Relaxed surfaces of MoTc4Si3 (Cmcm)

Miller indices refer to the conventional cell with roughly a = 12.4 Å, b = 7.1 Å, c = 4.9 Å. A slab's termination, or an adsorbate's site, needn't be the most stable one. Unless it was free, the lattice is the bulk crystal's, which may come from another functional.

A (001) slab (6 Mo, 18 Si and 24 Tc atoms), relaxed in r2SCAN:
48
Lattice="7.0882 0 0 3.5441 6.153 0 0 0 29.5242" pbc="T T F"
Tc 3.648 1.912 7.479
Si 2.087 3.569 8.249
Si 6.301 6.023 8.311
Si 5.788 2.535 8.358
Tc 0.844 1.388 8.842
Tc 4.26 4.655 8.801
Mo 9.223 6.086 8.917
Tc 7.18 4.141 9.518
Tc 3.57 2.012 9.721
Mo 1.658 0.017 11.043
Si 4.948 3.695 11.012
Tc 6.202 1.497 11.085
Si 8.48 2.487 11.055
Tc 2.672 4.638 11.131
Si 7.81 6.144 11.107
Tc 7.049 4.12 12.145
Tc 3.541 2.043 12.267
Tc 7.934 1.508 13.509
Si 5.686 2.471 13.537
Si 2.131 3.69 13.538
Tc 4.396 4.648 13.541
Mo 8.981 6.148 13.52
Si 6.32 6.151 13.523
Tc 7.095 4.137 14.73
Tc 3.537 2.016 14.794
Mo 1.652 0.005 16.005
Si 4.312 0.002 16.002
Tc 6.237 1.505 15.983
Si 8.501 2.463 15.987
Si 4.946 3.682 15.987
Tc 2.698 4.645 16.016
Tc 7.091 4.11 17.257
Tc 3.583 2.033 17.379
Si 2.822 0.009 18.417
Tc 7.96 1.515 18.393
Tc 4.43 4.656 18.439
Si 5.684 2.458 18.512
Si 2.152 3.666 18.469
Mo 8.974 6.136 18.481
Tc 7.062 4.141 19.803
Tc 3.453 2.012 20.006
Mo 1.41 0.067 20.608
Tc 6.372 1.498 20.723
Tc 9.789 4.765 20.683
Si 4.331 0.13 21.213
Si 4.844 3.618 21.166
Si 8.545 2.584 21.275
Tc 6.984 4.241 22.045

A (001) slab (6 Mo, 18 Si and 24 Tc atoms), relaxed in r2SCAN with the first 16 atoms held:
48
Lattice="7.0882 0 0 3.5441 6.153 0 0 0 28.2788" pbc="T T F"
Tc 3.544 2.022 12.271
Tc 7.088 4.131 12.271
Si 2.763 0 13.517
Mo 5.453 0 13.517
Tc 7.935 1.504 13.517
Si 5.692 2.452 13.517
Si 2.148 3.701 13.517
Tc 4.391 4.649 13.517
Tc 3.544 2.022 14.762
Tc 7.088 4.131 14.762
Mo 1.635 0 16.007
Si 4.325 0 16.007
Tc 6.241 1.504 16.007
Si 8.484 2.452 16.007
Si 4.94 3.701 16.007
Tc 2.697 4.649 16.007
Tc 3.627 1.754 7.388
Tc 7.171 4.399 7.388
Si 5.736 2.562 8.026
Si 2.192 3.591 8.026
Si 2.551 0 8.499
Mo 5.785 0 8.834
Tc 7.782 1.518 8.757
Tc 4.238 4.635 8.757
Tc 3.597 2.017 9.686
Tc 7.141 4.136 9.686
Si 8.498 2.47 11.031
Si 4.954 3.683 11.031
Mo 1.658 0 11.057
Si 4.296 0 11.055
Tc 6.233 1.507 11.118
Tc 2.689 4.646 11.118
Tc 3.57 2.038 17.347
Tc 7.115 4.115 17.347
Si 2.838 0 18.365
Tc 0.88 1.504 18.432
Tc 4.424 4.649 18.432
Mo 5.43 0 18.481
Si 5.684 2.476 18.488
Si 2.139 3.677 18.488
Tc 3.452 1.98 19.945
Tc 6.996 4.173 19.945
Mo 1.467 0 20.534
Tc 6.233 1.49 20.686
Tc 2.689 4.663 20.686
Si 4.305 0 20.938
Si 8.433 2.535 20.928
Si 4.889 3.618 20.928

A (110) slab (4 Mo, 12 Si and 16 Tc atoms), relaxed in r2SCAN:
32
Lattice="4.9814 0 0 0 7.1007 0 0 0 25.589" pbc="T T F"
Si 3.736 5.01 7.346
Si 1.245 2.221 7.39
Tc 0.002 0.073 7.709
Tc 2.489 0.073 7.709
Mo 3.736 2.745 8.304
Tc 1.245 4.44 8.283
Tc 3.736 5.297 9.732
Si 1.245 6.446 9.712
Si 3.736 0.699 9.765
Tc 1.245 1.829 9.781
Tc 3.736 2.674 11.149
Mo 1.245 4.394 11.058
Tc 0.001 7.087 11.819
Tc 2.489 7.087 11.819
Si 3.736 4.943 12.123
Si 1.245 2.138 12.167
Si 3.736 1.425 13.422
Si 1.245 5.721 13.466
Tc 2.492 3.577 13.77
Tc 4.98 3.577 13.77
Tc 1.245 0.889 14.44
Mo 3.736 6.27 14.531
Tc 3.736 1.734 15.808
Si 1.245 2.864 15.824
Si 3.736 4.217 15.877
Tc 1.245 5.366 15.857
Mo 1.245 0.818 17.285
Tc 3.736 6.224 17.306
Tc 2.492 3.49 17.88
Tc 4.98 3.49 17.88
Si 3.736 1.342 18.199
Si 1.245 5.653 18.243

A (100) slab (4 Mo, 12 Si and 16 Tc atoms), relaxed in r2SCAN:
32
Lattice="4.9814 0 0 0 7.0882 0 0 0 25.6372" pbc="T T F"
Si 3.736 2.165 7.34
Si 1.245 4.923 7.34
Tc 0 0 7.737
Tc 2.491 0 7.737
Tc 1.245 2.686 8.253
Tc 3.736 4.402 8.253
Si 1.245 0.744 9.744
Si 3.736 6.344 9.744
Mo 3.736 1.913 9.756
Mo 1.245 5.175 9.756
Tc 1.245 2.686 11.225
Tc 3.736 4.402 11.225
Tc 0 0 11.78
Tc 2.491 0 11.78
Si 3.736 2.158 12.194
Si 1.245 4.931 12.194
Si 1.245 1.386 13.444
Si 3.736 5.702 13.444
Tc 0 3.544 13.858
Tc 2.491 3.544 13.858
Tc 3.736 0.858 14.413
Tc 1.245 6.23 14.413
Mo 1.245 1.631 15.881
Si 3.736 2.8 15.893
Si 1.245 4.288 15.893
Mo 3.736 5.457 15.881
Tc 3.736 0.858 17.384
Tc 1.245 6.23 17.384
Tc 0 3.544 17.9
Tc 2.491 3.544 17.9
Si 1.245 1.379 18.297
Si 3.736 5.709 18.297

A (201) slab (6 Mo, 18 Si and 24 Tc atoms), relaxed in r2SCAN:
48
Lattice="7.0882 0 0 3.5441 7.9167 0 0 0 26.1524" pbc="T T F"
Si 4.093 2.517 7.938
Si 5.671 5.891 7.901
Tc 3.469 0.137 7.974
Tc 6.262 1.258 8.021
Tc 3.59 4.83 8.437
Mo 1.591 2.028 8.521
Si 9.209 6.737 8.472
Tc 6.185 3.393 9.245
Tc 4.404 7.479 9.346
Si 8.469 4.321 9.605
Tc 7.115 6.395 9.796
Si 2.834 0.744 10.295
Mo 5.469 0.692 10.255
Tc 3.494 3.203 10.406
Si 4.929 5.23 10.521
Tc 9.759 5.968 11.125
Tc 7.94 1.939 11.166
Si 5.668 2.72 11.69
Tc 7.094 4.785 11.751
Mo 5.176 7.14 12.111
Si 7.842 7.108 12.164
Tc 3.572 1.599 12.429
Si 2.135 3.66 12.474
Tc 4.379 4.42 13.043
Tc 6.254 0.362 13.109
Si 1.409 1.122 13.679
Tc 7.06 3.184 13.723
Si 6.334 5.591 13.988
Mo 9 5.559 14.041
Tc 7.082 7.914 14.402
Si 4.964 2.063 14.463
Tc 2.692 2.843 14.986
Tc 4.417 6.731 15.027
Si 9.247 7.469 15.631
Tc 7.138 1.579 15.746
Si 7.798 4.038 15.857
Mo 5.164 4.091 15.897
Tc 7.061 6.304 16.356
Si 2.163 0.462 16.548
Tc 2.685 5.22 16.807
Tc 4.447 1.389 16.907
Mo 1.953 2.754 17.632
Si 4.967 5.962 17.68
Tc 10.587 7.869 17.715
Tc 4.37 3.524 18.132
Si 6.54 2.265 18.215
Tc 7.163 4.646 18.178
Si 8.506 6.808 18.252
